Relaxed structures from a DFT study of these cases:
- MoCl5 adsorbed on a full inhibitor layer of acetic acid (bound by AcOH + OH* → C2H3O2* + H2O; 3.8 per nm²) on a disordered RuO2 layer on Ru(0001), with 3.8 OH per nm² (a model of ruthenium's native oxide)
- the reaction MoCl5 → MoCl4* + Cl* at a full inhibitor layer of acetic acid (bound by AcOH + OH* → C2H3O2* + H2O; 3.8 per nm²) on a disordered RuO2 layer on Ru(0001), with 3.8 OH per nm² (a model of ruthenium's native oxide)
- MoCl5 adsorbed on a full inhibitor layer of acetic acid (bound by AcOH + OH* → C2H3O2* + H2O; 3.8 per nm²), less one molecule per cell, on a disordered RuO2 layer on Ru(0001), with 3.8 OH per nm² (a model of ruthenium's native oxide)
- the reaction MoCl5 → MoCl4* + Cl* at a full inhibitor layer of acetic acid (bound by AcOH + OH* → C2H3O2* + H2O; 3.8 per nm²), less one molecule per cell, on a disordered RuO2 layer on Ru(0001), with 3.8 OH per nm² (a model of ruthenium's native oxide)
- the reaction [C2H3O2]* + MoCl5 → Cl* + [C2H3O2]MoCl4* at a full inhibitor layer of acetic acid (bound by AcOH + OH* → C2H3O2* + H2O; 3.8 per nm²), less one molecule per cell, on a disordered RuO2 layer on Ru(0001), with 3.8 OH per nm² (a model of ruthenium's native oxide)

They can include metastable forms and reference structures, such as a clean host or a free molecule. Learned potentials proposed many of the starting structures, and made any amorphous part.

A slab (C10Cl5H16MoO40Ru91, net moment 2 μB), relaxed in r2SCAN+rVV10 with the first 25 atoms held:
163
Lattice="13.485 0 0 -6.7425 11.6784 0 0 0 25" pbc="T T F"
Ru 1.348 0.779 6
Ru 4.045 0.779 6
Ru 6.742 0.779 6
Ru 9.439 0.779 6
Ru 12.136 0.779 6
Ru 0 3.114 6
Ru 2.697 3.114 6
Ru 5.394 3.114 6
Ru 8.091 3.114 6
Ru 10.788 3.114 6
Ru -1.349 5.45 6
Ru 1.348 5.45 6
Ru 4.045 5.45 6
Ru 6.742 5.45 6
Ru 9.439 5.45 6
Ru -2.697 7.786 6
Ru 0 7.786 6
Ru 2.697 7.786 6
Ru 5.394 7.786 6
Ru 8.091 7.786 6
Ru -4.046 10.121 6
Ru -1.349 10.121 6
Ru 1.348 10.121 6
Ru 4.045 10.121 6
Ru 6.742 10.121 6
Ru 5.39 1.567 8.028
Ru -1.36 3.903 8.046
Ru 1.358 3.9 8.024
Ru 9.422 3.882 8.013
Ru -2.672 6.243 8.033
Ru -0.013 6.241 8.035
Ru 2.715 6.234 8.039
Ru -4.047 8.536 8.034
Ru 1.343 8.572 8.028
Ru 6.751 8.553 8.013
Ru -5.373 10.91 8.032
Ru -2.7 10.893 8.043
Ru 5.382 10.92 8.045
Ru 0.012 1.536 8.051
Ru 10.776 1.539 8.064
Ru 2.684 1.561 8.082
Ru 8.097 1.559 8.081
Ru 4.057 3.886 8.052
Ru 6.751 3.888 8.064
Ru 5.407 6.217 8.056
Ru 8.069 6.256 8.059
Ru -1.353 8.575 8.084
Ru 4.066 8.592 8.055
Ru -0.026 10.884 8.069
Ru 2.698 10.889 8.093
Ru -0.028 3.182 10.033
Ru 9.42 5.442 10.01
Ru 1.352 5.521 10.043
Ru 6.784 10.223 10.019
Ru 6.694 0.745 10.108
Ru 4.062 0.864 10.15
Ru 5.429 3.075 10.131
Ru 10.737 3.096 10.052
Ru 6.749 5.431 10.148
Ru 4.083 5.452 10.112
Ru 5.42 7.725 10.112
Ru 0.012 7.784 10.132
Ru 2.761 7.791 10.077
Ru 1.231 10.023 10.146
Ru -4.035 10.099 10.076
Ru 1.312 0.811 10.203
Ru 9.434 0.869 10.207
Ru 12.166 0.869 10.173
Ru 8.094 3.04 10.189
Ru 2.644 3.138 10.168
Ru -1.309 5.439 10.178
Ru -2.7 7.765 10.151
Ru 8.165 7.809 10.203
Ru -1.37 10.095 10.246
Ru 4.221 10.078 10.233
O 2.593 10.758 11.356
O -0.683 4.083 11.742
O 9.125 2.132 11.887
O 9.406 5.043 11.866
O 6.659 0.55 12.039
O 3.051 7.955 12.034
O 4.107 1.242 12.065
O 12.002 1.246 12.141
O 2.169 3.361 12.065
O 1.35 5.878 12.065
O 5.488 7.551 12.057
O -2.454 10.111 12.075
O 5.015 10.081 12.135
O 1.259 1.07 12.18
O 6.686 5.31 12.197
Ru 6.492 11.446 12.239
Ru -3.947 11.526 12.224
O 4.074 5.25 12.253
O 8.361 7.69 12.268
Ru 6.736 8.981 12.293
Ru 4.069 3.182 12.411
Ru 7.092 2.378 12.64
Ru -2.205 5.341 12.624
Ru -0.132 7.323 12.626
Ru 1.777 9.308 12.617
O -5.433 10.358 12.71
Ru -2.95 8.125 12.759
Ru -0.603 10.46 12.837
Ru 0.737 4.281 13.092
Ru 8.263 5.811 13.22
Ru 2.852 6.475 13.262
O 5.569 2.892 13.438
Ru 5.391 6.156 13.382
O -1.23 8.588 13.513
O 11.024 3.725 13.731
O 8.144 3.865 13.707
O -0.574 5.693 13.664
O -3.345 6.429 13.7
O 1.4 7.736 13.794
O 0.938 10.362 13.861
Ru 11.905 1.981 14.038
Ru 9.521 2.491 13.955
O 0.117 2.781 13.988
O 3.086 0.054 14.228
O 10.385 0.848 14.285
O 7.795 1.408 14.315
O 6.17 11.654 14.315
O 6.246 9.42 14.444
O 3.288 2.921 14.478
O 4.174 7.42 14.487
O -1.441 11.367 14.502
O 2.149 4.86 14.58
Cl -3.888 8.975 14.932
C 5.935 10.525 14.926
C -2.602 11.648 14.917
O 7.747 6.689 14.969
C 2.723 3.801 15.127
Cl 5.39 4.982 15.382
H 4.158 7.033 15.379
C 7.31 1.412 15.607
O 9.64 2.937 15.929
O 6.435 2.137 15.975
O 11.829 2.442 16.029
H 4.19 10.8 16.028
H 9 0.195 16.126
C 5.244 10.606 16.244
Mo 8.717 7.141 16.334
H 0.682 11.109 16.287
C 3.994 0.212 16.388
C 7.974 0.361 16.444
H 2.953 0.405 16.634
C 10.741 2.83 16.551
C 2.511 3.663 16.595
H 4.629 1.054 16.667
H 1.502 3.261 16.736
Cl -2.612 6.512 16.735
H 5.345 9.671 16.786
H 5.626 11.445 16.825
H -2.397 11.004 16.918
H 3.242 2.985 17.024
H 2.554 4.641 17.071
H 7.913 0.652 17.491
Cl 7.901 8.818 17.643
Cl 7.932 5.552 17.807
C 10.731 3.128 18.012
H 10.045 3.949 18.214
H -1.75 3.355 18.36
H 10.363 2.241 18.535

A slab (C10H16O40Ru91, net moment 0.5 μB), relaxed in r2SCAN+rVV10 with the first 25 atoms held:
157
Lattice="13.485 0 0 -6.7425 11.6784 0 0 0 25" pbc="T T F"
Ru 1.348 0.779 6
Ru 4.045 0.779 6
Ru 6.742 0.779 6
Ru 9.439 0.779 6
Ru 12.136 0.779 6
Ru 0 3.114 6
Ru 2.697 3.114 6
Ru 5.394 3.114 6
Ru 8.091 3.114 6
Ru 10.788 3.114 6
Ru -1.349 5.45 6
Ru 1.348 5.45 6
Ru 4.045 5.45 6
Ru 6.742 5.45 6
Ru 9.439 5.45 6
Ru -2.697 7.786 6
Ru 0 7.786 6
Ru 2.697 7.786 6
Ru 5.394 7.786 6
Ru 8.091 7.786 6
Ru -4.046 10.121 6
Ru -1.349 10.121 6
Ru 1.348 10.121 6
Ru 4.045 10.121 6
Ru 6.742 10.121 6
Ru 5.383 1.564 8.031
Ru -1.361 3.897 8.045
Ru 1.353 3.897 8.028
Ru 9.42 3.876 8.01
Ru -2.676 6.236 8.027
Ru -0.009 6.241 8.035
Ru 2.713 6.238 8.034
Ru 5.402 6.227 8.045
Ru 8.073 6.259 8.04
Ru -4.049 8.54 8.029
Ru 1.344 8.572 8.039
Ru 6.743 8.55 8.02
Ru -5.383 10.913 8.029
Ru -2.698 10.898 8.047
Ru 5.381 10.922 8.048
Ru 0.012 1.539 8.064
Ru 10.776 1.539 8.071
Ru 2.685 1.552 8.089
Ru 8.099 1.557 8.082
Ru 4.053 3.884 8.052
Ru 6.75 3.879 8.053
Ru -1.34 8.575 8.077
Ru 4.073 8.59 8.071
Ru -0.021 10.879 8.067
Ru 2.697 10.888 8.098
Ru 9.444 5.435 9.996
Ru 1.355 5.515 10.042
Ru 6.779 10.224 10.026
Ru 6.695 0.746 10.105
Ru 5.43 3.067 10.134
Ru 10.735 3.101 10.051
Ru -0.034 3.199 10.053
Ru 4.08 5.446 10.09
Ru 6.76 5.435 10.095
Ru -1.331 5.455 10.143
Ru -2.701 7.78 10.109
Ru 2.767 7.782 10.093
Ru -4.052 10.109 10.056
Ru 1.322 0.795 10.227
Ru 4.063 0.851 10.182
Ru 9.429 0.867 10.218
Ru 12.164 0.871 10.186
Ru 8.085 3.037 10.183
Ru 2.634 3.138 10.158
Ru 5.414 7.712 10.159
Ru 0.01 7.773 10.151
Ru 8.165 7.813 10.176
Ru 1.228 10.02 10.161
Ru -1.367 10.093 10.235
Ru 4.217 10.074 10.239
O 2.599 10.747 11.364
O -0.616 4.093 11.801
O 9.023 2.112 11.925
O 9.637 5.053 11.855
O 6.661 0.622 12.054
O 4.122 1.194 12.141
O 2.196 3.314 12.073
O 6.752 5.302 12.061
O 1.37 5.862 12.069
O 3.077 7.885 12.057
O -2.389 10.092 12.053
O 5.013 10.066 12.146
O 1.3 1.021 12.218
O 12.015 1.243 12.165
O 4.046 5.18 12.168
O 5.474 7.525 12.155
O 8.443 7.715 12.234
Ru 6.502 11.435 12.25
Ru 6.726 8.966 12.296
Ru -3.923 11.451 12.253
Ru 4.078 3.117 12.425
Ru 7.041 2.481 12.617
Ru -2.852 8.098 12.644
Ru 1.823 9.259 12.627
Ru -2.073 5.397 12.677
Ru -0.073 7.315 12.693
O -5.436 10.313 12.718
Ru -0.539 10.481 12.822
Ru 0.788 4.268 13.135
Ru 8.335 5.824 13.102
Ru 5.412 6.031 13.326
Ru 2.889 6.377 13.261
O 5.633 3.395 13.432
O -1.202 8.62 13.516
O 8.206 3.916 13.63
O 11.078 3.737 13.733
O -3.314 6.506 13.7
O -0.464 5.694 13.782
O 1.476 7.701 13.843
O 1.007 10.373 13.845
Ru 9.541 2.527 13.947
Ru 11.925 1.986 14.046
O 0.154 2.76 14.038
O 10.372 0.883 14.32
O 7.749 1.527 14.333
O 7.018 6.433 14.288
O -3.62 11.29 14.298
O 6.166 11.637 14.33
O 3.381 2.806 14.495
O 6.227 9.4 14.451
O -1.371 11.364 14.496
O 4.224 7.103 14.619
O 2.287 4.775 14.662
C 5.919 10.507 14.928
C -2.548 11.41 14.953
C 2.72 3.631 15.135
H 4.103 6.673 15.477
C 7.244 1.548 15.597
O 6.337 2.261 15.935
O 9.67 3.055 15.911
O 11.842 2.488 16.047
H 4.146 10.509 16.03
H 8.965 0.435 16.239
C 5.217 10.574 16.245
H 0.699 11.242 16.246
C -2.67 11.621 16.434
C 7.906 0.526 16.475
H 1.248 2.959 16.452
C 10.771 2.956 16.53
C 2.279 3.32 16.528
H 3.028 0.028 16.723
H 4.632 0.842 16.696
H 5.409 11.524 16.741
H 5.502 9.728 16.865
H -2.206 10.776 16.946
H 2.904 2.546 16.964
H 2.274 4.222 17.138
H 7.743 0.782 17.519
C 10.78 3.384 17.965
H 10.068 4.192 18.114
H -1.703 3.683 18.262
H 10.47 2.537 18.58

A slab (C10Cl5H16MoO40Ru91, net moment 1.3 μB), relaxed in r2SCAN+rVV10 with the first 25 atoms held:
163
Lattice="13.485 0 0 -6.7425 11.6784 0 0 0 25" pbc="T T F"
Ru 1.348 0.779 6
Ru 4.045 0.779 6
Ru 6.742 0.779 6
Ru 9.439 0.779 6
Ru 12.136 0.779 6
Ru 0 3.114 6
Ru 2.697 3.114 6
Ru 5.394 3.114 6
Ru 8.091 3.114 6
Ru 10.788 3.114 6
Ru -1.349 5.45 6
Ru 1.348 5.45 6
Ru 4.045 5.45 6
Ru 6.742 5.45 6
Ru 9.439 5.45 6
Ru -2.697 7.786 6
Ru 0 7.786 6
Ru 2.697 7.786 6
Ru 5.394 7.786 6
Ru 8.091 7.786 6
Ru -4.046 10.121 6
Ru -1.349 10.121 6
Ru 1.348 10.121 6
Ru 4.045 10.121 6
Ru 6.742 10.121 6
Ru 5.389 1.565 8.026
Ru 1.353 3.897 8.021
Ru 9.423 3.88 8.017
Ru -2.677 6.24 8.028
Ru -0.019 6.242 8.026
Ru 2.73 6.231 8.047
Ru 8.079 6.251 8.043
Ru -4.044 8.542 8.025
Ru 1.349 8.569 8.029
Ru 6.745 8.556 8.016
Ru -5.369 10.915 8.032
Ru -2.699 10.893 8.045
Ru 5.382 10.923 8.047
Ru 0.007 1.543 8.051
Ru 10.78 1.537 8.07
Ru 2.688 1.57 8.082
Ru 8.102 1.553 8.076
Ru -1.361 3.897 8.052
Ru 4.058 3.895 8.066
Ru 6.75 3.876 8.055
Ru 5.398 6.219 8.062
Ru -1.354 8.58 8.081
Ru 4.073 8.59 8.064
Ru -0.026 10.879 8.07
Ru 2.701 10.883 8.095
Ru -0.026 3.188 10.047
Ru 9.43 5.438 10.016
Ru 1.336 5.524 10.018
Ru 6.787 10.268 10.03
Ru 6.693 0.741 10.102
Ru 4.059 0.874 10.14
Ru 5.439 3.068 10.136
Ru 10.731 3.089 10.06
Ru 6.765 5.415 10.1
Ru 5.406 7.703 10.147
Ru -2.696 7.764 10.141
Ru -0.004 7.79 10.112
Ru 2.769 7.782 10.09
Ru 1.235 10.021 10.146
Ru -4.037 10.097 10.078
Ru 1.318 0.833 10.17
Ru 9.441 0.857 10.207
Ru 12.18 0.866 10.198
Ru 8.097 3.028 10.181
Ru 2.647 3.158 10.176
Ru -1.306 5.438 10.166
Ru 4.104 5.45 10.162
Ru 8.172 7.8 10.155
Ru -1.364 10.098 10.251
Ru 4.224 10.063 10.252
O 2.603 10.749 11.358
O -0.632 4.177 11.751
O 9.148 2.145 11.868
O 9.46 5.06 11.896
O 6.651 0.563 12.032
O 4.063 1.257 12.046
O 1.188 5.991 11.986
O 2.176 3.425 12.07
O 6.764 5.222 12.088
O 5.541 7.495 12.089
O 2.968 7.849 12.063
O -2.479 10.129 12.066
O 1.219 1.056 12.155
O 11.99 1.24 12.174
O 8.403 7.7 12.18
Ru 6.751 8.97 12.209
O 5.009 10.008 12.183
Ru -3.981 11.535 12.22
Ru 6.443 11.414 12.292
Ru 4.068 3.222 12.413
O 4.132 5.263 12.398
Ru 7.106 2.394 12.64
Ru -2.186 5.427 12.639
Ru -0.253 7.42 12.633
Ru 1.752 9.292 12.625
O -5.469 10.337 12.719
Ru -2.984 8.148 12.768
Ru -0.625 10.479 12.836
Ru 0.796 4.43 13.118
Ru 8.231 5.882 13.152
Ru 2.641 6.387 13.262
O 5.547 2.826 13.428
Ru 5.677 6.106 13.441
O 11.028 3.765 13.635
O -1.297 8.662 13.602
O 8.135 3.874 13.654
O -0.574 5.782 13.712
O -3.387 6.464 13.713
O 1.284 7.767 13.805
O 0.93 10.393 13.839
Ru 9.539 2.543 13.933
Ru 11.949 2.076 14.032
O 0.141 2.909 13.963
O 3.048 0.072 14.217
O 10.436 0.941 14.341
O 7.843 1.412 14.295
O 12.959 0.147 14.4
O 4.184 7.11 14.366
O 3.274 2.964 14.5
O 7.187 7.036 14.499
O -1.474 11.41 14.476
O 2.117 4.887 14.714
C 4.108 0.004 14.901
Cl -3.949 8.943 14.919
O 6.477 9.717 14.974
C 2.782 3.845 15.199
Cl 5.656 4.774 15.301
H 4.193 7.017 15.335
C 6.096 10.88 15.271
C 7.379 1.35 15.592
H 9.03 0.012 15.947
O 9.64 3.067 15.884
O 6.493 2.037 16.005
O 11.853 2.679 15.993
Mo 7.517 8.083 16.018
C 3.965 0.24 16.371
C 8.077 0.288 16.387
H 0.688 11.086 16.371
H 4.49 11.647 16.363
C 10.758 3.084 16.485
H 2.969 0.609 16.597
C 5.473 11.225 16.577
H 4.738 0.932 16.701
C 2.777 3.758 16.686
H -2.632 10.96 16.873
H 3.567 3.096 17.027
H 1.8 3.367 16.988
Cl 8.677 6.409 17.046
H 12.805 0.325 17.062
H 2.888 4.752 17.116
Cl 5.515 7.61 17.137
H 5.393 10.353 17.216
H 8.182 0.63 17.415
Cl -5.397 9.681 17.641
H -2.37 4.667 17.817
C 10.777 3.629 17.874
H 9.778 3.618 18.301
H 11.483 3.073 18.488
